Relaxed structures: amorphous Si19La11Te70 oxide

A learned potential made each cell by melting and quenching, and DFT then relaxed it at 0 K.

A cell of the glass, with its volume free (La4O66Si6Te24), relaxed in r2SCAN+rVV10:
100
Lattice="11.5724 0 0 0 11.5724 0 0 0 11.5724" pbc="T T T"
Te 2.146 6.301 0.027
O 8.056 1.948 0.299
O 10.559 2.739 0.436
O 0.506 4.844 0.428
Te 3.984 10.026 0.529
O 9.941 0.142 0.628
O 8.519 9.135 0.762
Si 9.468 1.679 1.041
La 11.128 9.007 1.01
O 6.971 5.937 1.116
O 1.262 7.461 1.145
O 5.842 10.465 1.093
O 1.544 2.378 1.183
Si 0.294 3.399 1.155
Te 6.809 8.744 1.342
O 5.033 4.476 1.51
O 4.012 8.472 1.52
Te 3.419 3.18 1.565
O 3.22 11.255 1.801
O 2.515 4.598 2.298
Si 6.059 5.367 2.412
O 9.559 1.76 2.656
O 11.359 3.823 2.667
O 0.472 10.821 2.696
O 6.542 1.946 2.981
O 5.464 6.626 3.233
O 10.197 8.9 3.267
O 6.996 4.488 3.41
O 7.654 10.916 3.364
Te 2.096 11.315 3.436
Te 5.965 0.11 3.456
O 10.342 6.282 3.466
Te 0.616 5.827 3.848
Te 4.122 7.991 3.803
O 5.436 9.264 3.971
Te 10.285 3.109 4.135
O 4.546 3.448 4.149
La 9.966 11.283 4.085
O 2.614 9.717 4.188
Te 9.353 7.69 4.446
Te 6.377 2.993 4.596
O 11.354 1.712 4.655
O 5.611 1.025 5.143
O 8.47 1.621 5.148
O 0.133 4.439 5.055
O 0.7 7.076 5.272
Te 3.089 3.283 5.557
O 4.376 7.55 5.727
O 9.567 9.287 5.689
O 3.189 5.2 5.799
O 0.398 10.431 6.007
O 9.763 6.674 6.148
O 7.349 11.034 6.181
O 2.917 0.185 6.449
Si 8.288 0.786 6.52
O 5.785 5.4 6.47
Si 4.323 6.145 6.526
Te 6.925 9.238 6.699
O 9.81 0.225 6.751
O 4.388 2.857 6.782
Te 11.421 6.479 7.118
Te 2.304 10.146 7.103
O 1.814 3.444 7.27
Te 10.613 9.971 7.276
O 0.216 8.259 7.55
O 5.375 9.811 7.524
La 5.033 0.677 7.738
O 7.513 1.583 7.691
O 10.535 3.709 7.898
Te 7.121 5.279 7.912
Te 0.276 2.466 7.966
O 3.857 6.455 8.077
O 8.099 9.376 8.14
O 6.63 7.065 8.354
O 0.914 10.802 8.372
O 10.137 6.53 8.759
O 3.243 10.548 8.918
O 5.988 4.212 8.958
O 3.426 1.767 9.129
Te 3.002 3.527 9.311
Te 4.666 7.596 9.464
O 1.101 3.104 9.652
O 8.773 0.249 9.763
Te 7.75 1.87 9.843
O 6.105 1.105 9.955
O 0.934 6.269 10.02
La 8.493 8.12 10.017
O 11.375 0.614 10.065
O 7.866 5.615 10.107
Te 1.738 11.444 10.061
Te 10.734 5.515 10.38
O 10.274 9.762 10.439
O 3.031 7.755 10.458
O 4.987 6.051 10.612
Si 10.097 11.344 10.59
Te 6.414 4.843 11.083
O 6.287 8.376 11.116
O 3.454 3.614 11.22
O 1.462 10.053 11.282
O 10.195 6.966 11.422

A cell of the glass, with its volume free (La4O68Si7Te24), relaxed in r2SCAN+rVV10:
103
Lattice="11.7064 0 0 0 11.7064 0 0 0 11.7064" pbc="T T T"
O 5.482 6.804 0.01
O 3.091 3.11 0.054
O 5.555 9.176 0.383
Te 7.196 2.386 0.478
O 0.837 6.152 0.456
Si 2.399 9.199 0.455
O 0.691 0.532 0.605
O 9.505 8.39 0.58
O 3.223 10.601 0.568
O 3.351 7.973 0.997
O 0.98 9.339 1.209
O 5.807 3.53 1.431
Si 5.211 7.868 1.516
Te 3.033 5.795 1.604
O 5.906 0.227 1.87
Te 4.007 2.4 1.9
O 6.882 7.748 2.014
Te 8.073 9.21 1.959
Te 0.053 11.101 1.983
La 11.344 7.308 2.248
O 4.729 6.42 2.323
O 3.615 4.15 2.592
O 2.223 2.132 2.846
O 4.839 8.904 2.884
O 2.004 6.346 3.03
O 1.668 11.131 3.013
O 11.417 0.96 3.168
O 9.188 8.324 3.179
O 7.74 1.491 3.396
O 10.571 5.551 3.36
O 5.082 2.224 3.625
Te 6.125 0.53 3.682
O 0.091 9.008 3.77
O 7.665 10.258 3.776
La 5.82 4.676 3.939
Te 1.535 1.009 4.147
O 9.54 3.15 4.07
O 7.981 5.391 4.36
Te 4.137 8.36 4.552
O 3.365 0.239 4.711
Te 9.399 1.351 4.651
Te 9.7 4.924 4.873
O 5.044 6.81 5.006
Te 8.134 8.977 5.187
O 0.844 3.762 5.327
Si 11.354 9.109 5.281
O 3.726 4.21 5.364
O 5.336 9.536 5.436
O 9.844 9.789 5.477
Te 2.062 5.093 5.688
O 8.087 1.513 6.036
O 6.274 3.464 5.988
O 11.404 7.671 6.046
O 0.701 10.165 6.037
O 10.77 1.784 6.069
Si 3.61 0.36 6.31
O 7.527 10.278 6.621
O 5.221 0.268 6.65
Si 7.519 2.854 6.796
O 2.935 1.715 6.873
O 8.848 7.544 6.875
O 8.613 4.006 7.053
O 3.004 10.763 7.09
Te 4.114 3.374 7.326
Te 5.748 10.215 7.337
Te 0.153 2.645 7.378
O 2.428 4.406 7.475
Te 6.555 6.104 7.451
Te 10.45 7.405 7.834
Te 1.273 10.2 7.846
O 11.243 4.319 7.884
O 5.924 7.805 7.879
O 2.215 8.545 8.025
O 4.952 5.157 8.071
O 7.254 2.234 8.32
O 11.209 9.185 8.257
O 10.639 1.901 8.765
Te 8.19 0.517 8.939
O 6.534 11.33 9.055
O 7.228 5.636 9.165
O 3.671 3.169 9.342
La 9.177 4.012 9.425
O 1.397 6.563 9.435
O 9.253 8.01 9.45
Si 2.429 7.804 9.488
O 3.946 7.283 9.765
O 4.472 9.856 9.912
O 1.337 2.008 9.981
O 10.608 5.706 10.315
Te 5.619 8.205 10.321
O 3.466 0.66 10.356
Si 2.915 2.195 10.418
O 8.499 1.508 10.51
O 8.833 10.56 10.491
La 5.41 4.556 10.579
Te 0.633 5.168 10.581
O 1.971 8.885 10.606
Te 10.093 9.208 10.623
Te 11.34 1.367 10.669
O 5.783 2.053 11.015
O 10.872 3.029 11.294
O 7.617 4.003 11.28
Te 4.729 11.222 11.271

A cell of the glass, with its volume free (La4O66Si6Te24), relaxed in r2SCAN+rVV10:
100
Lattice="11.6657 0 0 0 11.6657 0 0 0 11.6657" pbc="T T T"
O 0.188 10.903 0.305
O 1.595 3.575 0.381
O 8.784 3.827 0.41
Te 9.864 11.381 0.402
Te 7.246 5.08 0.526
O 5.837 8.423 0.557
Te 6.229 11.658 1.019
O 9.304 9.455 1.198
O 4.09 4.58 1.288
O 3.493 2.024 1.688
O 10.997 3.971 1.71
O 4.516 11.039 1.722
Te 2.482 0.391 1.783
O 0.889 1.589 2.167
Te 3.653 6.301 2.187
O 7.002 10.381 2.236
O 1.846 6.139 2.261
Te 0.974 3.515 2.447
O 7.339 5.206 2.358
Si 8.431 9.61 2.55
O 6.681 2.253 2.824
O 8.093 8.146 3.12
O 0.527 10.373 3.199
O 9.197 10.636 3.56
Te 8.13 3.231 3.654
O 3.103 0.525 3.754
La 4.466 3.023 3.804
O 4.063 5.394 3.831
O 0.035 3.091 4.313
Te 3.484 10.336 4.363
O 5.895 7.439 4.513
Te 10.948 10.624 4.504
Te 7.784 6.994 4.605
Te 6.842 0.359 4.744
O 6.675 4.05 4.681
O 8.333 1.703 4.843
O 3.263 7.943 4.987
O 10.743 8.895 5.117
O 5.06 10.704 5.232
O 2.622 2.786 5.272
Te 1.071 7.07 5.277
Te 1.034 1.826 5.396
O 9.026 4.248 5.498
O 5.731 1.649 5.58
O 10.987 6.165 5.602
Te 4.504 6.694 5.643
O 2.233 10.608 5.799
O 8.168 8.16 5.934
O 2.049 5.642 5.994
O 4.681 3.972 6.242
O 7.724 11.213 6.218
Te 6.434 3.486 6.576
Te 10.449 4.639 6.64
O 0.935 7.999 6.913
O 6.834 5.497 6.961
O 0.746 2.509 7.101
O 4.985 7.967 7.131
La 9.953 8.588 7.427
O 0.147 10.463 7.548
Te 1.873 9.829 7.639
La 2.56 4.027 7.651
O 9.467 5.889 7.708
Si 7.741 11.421 7.829
O 6.186 0.164 8.242
O 8.641 1.091 8.172
O 2.61 0.022 8.433
O 5.187 2.858 8.47
O 0.487 5.267 8.499
O 8.304 10.124 8.527
Te 7.62 5.799 8.703
Si 4.811 7.527 8.668
O 7.995 7.605 8.754
O 3.264 6.974 8.868
O 5.751 6.329 9.234
Te 5.508 1.374 9.518
O 9.441 3.32 9.488
O 11.038 7.728 9.472
Si 8.794 1.831 9.602
O 2.323 2.508 9.586
O 5.007 8.853 9.616
Si 11.664 6.224 9.682
Te 1.543 0.781 9.795
O 1.418 9.722 9.92
O 7.228 1.981 10.173
O 3.239 4.815 10.21
Si 2.846 6.386 10.341
O 9.86 1.117 10.615
O 1.284 6.562 10.646
O 10.089 10.019 10.553
O 10.582 5.498 10.725
La 7.712 8.912 10.7
Te 0.096 9.129 11.091
O 5.65 10.758 11.062
O 2.727 0.589 11.261
Te 10.49 3.695 11.25
Te 4.365 9.183 11.448
Te 3.365 3.327 11.521
O 3.645 7.169 11.491
O 7.954 11.245 11.522
O 8.018 6.623 11.564

A cell of the glass, with its volume free (La4O68Si7Te24), relaxed in r2SCAN+rVV10:
103
Lattice="11.7399 0 0 0 11.7399 0 0 0 11.7399" pbc="T T T"
O 11.214 7.001 0.248
Si 0.967 6.49 0.449
Te 2.603 9.273 0.599
O 5.392 10.566 0.762
O 2.298 2.921 0.972
O 7.407 3.19 1.058
Te 8.309 4.889 1.416
O 0.241 0.254 1.612
O 3.708 8.416 1.735
Te 4.831 3.701 1.815
O 1.118 9.426 1.821
La 11.506 2.56 1.919
O 1.53 6.263 1.922
O 7.8 10.455 2.004
Te 6.369 0.02 2.078
O 9.532 4.226 2.599
O 4.712 2.128 2.705
O 6.264 4.721 2.764
O 3.611 4.785 2.865
O 9.542 8.601 2.941
Te 1.148 11.147 2.967
O 9.771 1.455 3.12
Si 2.091 5.326 3.109
O 1.048 4.111 3.291
Si 8.239 9.488 3.267
O 5.517 10.97 3.538
O 7.043 8.415 3.584
O 7.088 1.293 3.857
O 0.818 1.436 3.888
O 11.564 10.311 4.011
Te 5.121 8.711 4.145
Te 11.142 8.174 4.19
Te 8.651 2.241 4.355
O 2.226 6.312 4.387
Te 6.922 5.836 4.485
O 8.431 10.565 4.484
O 10.629 6.199 4.739
O 5.317 6.8 4.761
Te 1.2 2.799 5.149
O 11.102 3.298 5.277
O 3.336 8.627 5.357
Te 4.6 3.222 5.484
Si 2.226 7.462 5.505
O 3.459 1.329 5.587
O 6.35 4.432 5.566
O 10.041 8.816 5.63
O 0.785 8.151 5.704
O 5.748 9.351 5.802
O 8.809 1.114 5.902
Te 9.811 10.853 5.914
La 6.49 11.626 5.881
O 8.012 6.522 6.083
Te 10.582 5.09 6.246
O 5.728 2.192 6.616
O 0.741 5.169 6.587
O 1.003 1.622 6.737
O 3.574 4.118 6.702
Te 2.523 0.307 6.899
O 2.738 6.873 6.973
O 8.409 10.455 7.072
O 4.504 11.272 7.476
O 10.277 6.717 7.564
Te 8.499 7.545 7.567
La 4.291 8.726 7.808
O 11.313 10.778 7.843
Te 2.062 5.468 8.09
O 6.271 7.344 8.117
O 6.53 0.447 8.441
Te 6.721 2.856 8.402
O 5.956 4.627 8.392
O 2.141 9.628 8.391
O 3.063 1.132 8.526
Te 0.334 9.196 8.475
Si 4.758 0.629 8.795
O 11.288 3.797 8.757
O 8.207 6.033 8.878
Si 6.549 6.003 8.996
O 0.876 6.51 9.052
Te 11.404 1.999 9.225
O 5.118 2.253 9.214
O 3.754 6.679 9.253
O 9.536 1.781 9.495
Te 8.116 11.334 9.602
La 10.5 5.841 9.974
O 9.668 8.209 10.106
O 7.481 3.379 10.216
O 6.879 10.012 10.229
O 4.636 11.499 10.176
O 0.246 9.698 10.429
O 4.571 8.907 10.501
O 6.131 6.153 10.571
Si 5.391 10.264 10.909
O 7.421 0.802 10.979
O 0.137 2.412 11.037
Te 2.14 3.553 11.01
Te 4.319 6.685 11.035
O 9.473 10.862 11.036
O 3.596 4.848 11.242
Te 8.587 2.358 11.354
O 0.892 5.005 11.425
O 2.007 7.571 11.479
Te 10.406 9.259 11.473
O 9.441 4.402 11.637

A cell of the glass, with its volume free (La4O66Si6Te24), relaxed in r2SCAN+rVV10:
100
Lattice="11.5603 0 0 0 11.5603 0 0 0 11.5603" pbc="T T T"
Te 9.809 3.796 0.076
Te 9.887 0.02 0.302
O 8.755 6.931 0.418
O 10.94 5.291 0.533
Te 7.167 9.645 0.451
Si 10.394 6.826 0.63
O 3.509 7.973 0.662
O 1.96 3.511 0.822
O 6.357 5.117 0.91
O 2.528 10.709 0.891
O 0.185 0.485 1.17
Te 4.737 4.302 1.252
O 9.742 10.053 1.321
O 9.154 1.236 1.658
O 8.879 4.043 1.652
O 5.955 7.702 1.873
Si 4.381 7.501 2.012
Si 1.351 11.237 1.958
O 10.689 7.299 2.136
O 6.616 10.913 2.111
Te 6.51 1.231 2.169
O 4.007 5.917 2.241
O 4.624 1.379 2.512
O 0.759 9.942 2.718
La 7.646 5.955 2.794
O 2.132 0.681 2.948
Te 10.426 2.245 2.979
O 8.13 8.556 3.134
O 3.858 8.398 3.277
O 6.456 3.764 3.582
O 0.759 5.671 3.588
Si 11.016 6.625 3.647
Si 3.521 1.06 3.696
Te 1.917 8.286 3.814
La 9.993 9.865 3.792
O 10.608 0.677 3.933
Te 1.931 3.931 3.93
O 6.998 1.138 4
Te 6.549 9.134 4.037
O 9.184 3.04 4.161
O 9.694 5.89 4.162
O 3.061 2.371 4.549
O 11.402 7.996 4.471
O 0.344 3.164 4.617
O 4.168 11.452 4.612
O 6.642 7.303 4.778
Te 7.155 2.829 5.036
O 2.134 9.789 4.976
O 2.439 7.214 5.346
O 7.632 10.021 5.302
O 2.465 4.637 5.63
O 7.401 5.011 5.777
O 5.372 2.465 5.925
O 10.789 10.754 5.997
La 10.061 4.439 6.113
O 4.949 9.224 6.12
Te 0.344 0.942 6.217
Te 5.913 6.093 6.208
Te 3.526 10.405 6.196
Si 1.855 6.036 6.289
O 10.335 1.911 6.599
O 0.289 5.903 6.61
O 9.448 8.498 6.712
Te 4.346 3.005 7.413
O 1.305 2.34 7.476
O 2.482 8.981 7.511
O 6.608 7.078 7.624
La 7.299 9.393 7.578
Te 10.661 9.629 7.557
O 5.211 4.63 7.732
O 2.686 6.193 7.715
O 8.693 3.555 7.824
O 0.538 0.036 7.951
Te 9.05 1.797 8.371
O 9.305 10.552 8.453
Te 3.406 7.777 8.553
O 5.377 10.647 8.581
O 5.539 2.175 8.73
O 3.112 0.662 8.782
O 9.274 6.859 9.033
Te 11.249 6.742 9.114
Te 1.401 1.486 9.167
O 10.531 2.026 9.447
O 11.375 4.964 9.418
O 2.555 3.217 9.616
O 2.078 7.552 9.89
Te 6.462 3.381 9.997
O 7.874 2.147 10.132
O 7.546 8.571 10.145
O 3.214 9.818 10.073
Te 4.534 11.341 10.057
Te 7.807 6.662 10.244
O 8.627 4.713 10.522
Te 2.111 4.558 10.896
O 11.132 7.576 10.95
O 4.011 4.998 11.146
O 5.467 9.986 11.304
O 7.933 11.22 11.261
O 5.521 2.695 11.47
Te 2.16 9.051 11.484

A cell of the glass, with its volume free (La2O65Si7Te24), relaxed in r2SCAN+rVV10:
98
Lattice="11.4543 0 0 0 11.4543 0 0 0 11.4543" pbc="T T T"
O 4.676 7.848 0.031
O 7.586 0.369 0.15
O 2.642 3.641 0.204
Si 3.903 6.443 0.294
O 7.891 3.653 0.534
O 5.054 5.296 0.461
O 0.976 1.69 0.889
Te 5.704 0.713 1.096
O 5.311 10.356 1.149
O 9.966 0.765 1.195
O 3.656 1.273 1.434
O 8.365 9.104 1.628
O 3.123 6.584 1.711
Si 11.437 0.875 1.867
La 6.126 8.27 1.981
O 10.207 5.05 2.232
Te 8.365 3.311 2.312
O 0.508 10.876 2.292
Te 0.861 8.902 2.419
Te 1.786 5.251 2.646
O 6.715 2.659 2.949
O 7.604 5.03 2.946
O 10.56 8.509 2.852
O 11.195 1.929 3.122
Te 5.683 4.608 3.256
O 1.168 6.974 3.271
Te 8.975 9.752 3.417
O 7.072 10.64 3.367
O 5.522 6.531 3.452
O 4.722 0.415 3.807
O 3.12 4.97 3.91
O 4.877 9.16 3.852
Te 10.255 5.441 4.044
O 0.572 4.675 4.244
O 8.12 8.293 4.186
O 1.492 9.297 4.192
O 9.614 3.709 4.63
La 3.543 7.325 4.636
Te 5.731 10.57 4.726
Te 3.242 1.454 4.751
O 0.037 0.083 4.947
Te 10.86 2.049 4.983
O 9.135 1.278 5.115
O 5.838 4.252 5.093
Si 1.177 10.481 5.315
O 2.647 11.209 5.426
O 10.198 8.174 5.907
O 8.591 10.387 5.965
O 4.575 1.557 6.094
O 1.847 6.691 6.188
O 2.17 2.258 6.259
Si 8.78 0.436 6.517
O 3.872 8.739 6.534
O 10.885 5.363 6.647
O 5.066 6.438 6.573
Te 8.401 8.272 6.573
O 0.822 9.743 6.72
Te 1.326 5.031 6.813
O 8.339 6.302 6.945
Te 5.79 4.766 7.044
O 3.984 4.032 7.093
O 7.452 1.057 7.189
O 10.057 0.739 7.499
Te 3.551 2.24 7.721
Te 9.319 4.681 7.728
Te 11.279 8.337 7.668
Te 3.921 7.64 8.019
O 9.473 8.843 8.181
O 5.519 2.438 8.414
O 10.69 3.156 8.527
O 1.347 5.769 8.569
O 5.951 10.866 8.636
O 5.655 8.199 8.731
Si 10.614 1.555 8.825
O 2.365 3.413 9.041
O 5.446 5.382 9.037
Te 6.695 1.094 9.071
O 9.993 5.933 9.056
Te 1.815 10.74 9.139
O 0.601 0.935 9.213
O 3.351 9.16 9.23
O 0.42 9.453 9.265
O 8.164 4.355 9.482
O 9.578 1.235 10.056
Te 5.309 9.476 10.142
Te 1.615 4.657 10.228
Te 6.254 4.498 10.54
O 2.861 6.091 10.543
O 5.204 1.048 10.713
Te 9.181 5.596 10.839
O 7.158 8.884 10.853
O 7.316 6.087 11.041
O 9.556 10.203 11
O 2.132 10.91 10.965
O 9.492 7.545 11.171
Si 9.158 0.305 11.315
Te 2.635 1.657 11.37
Si 8.67 8.92 11.423
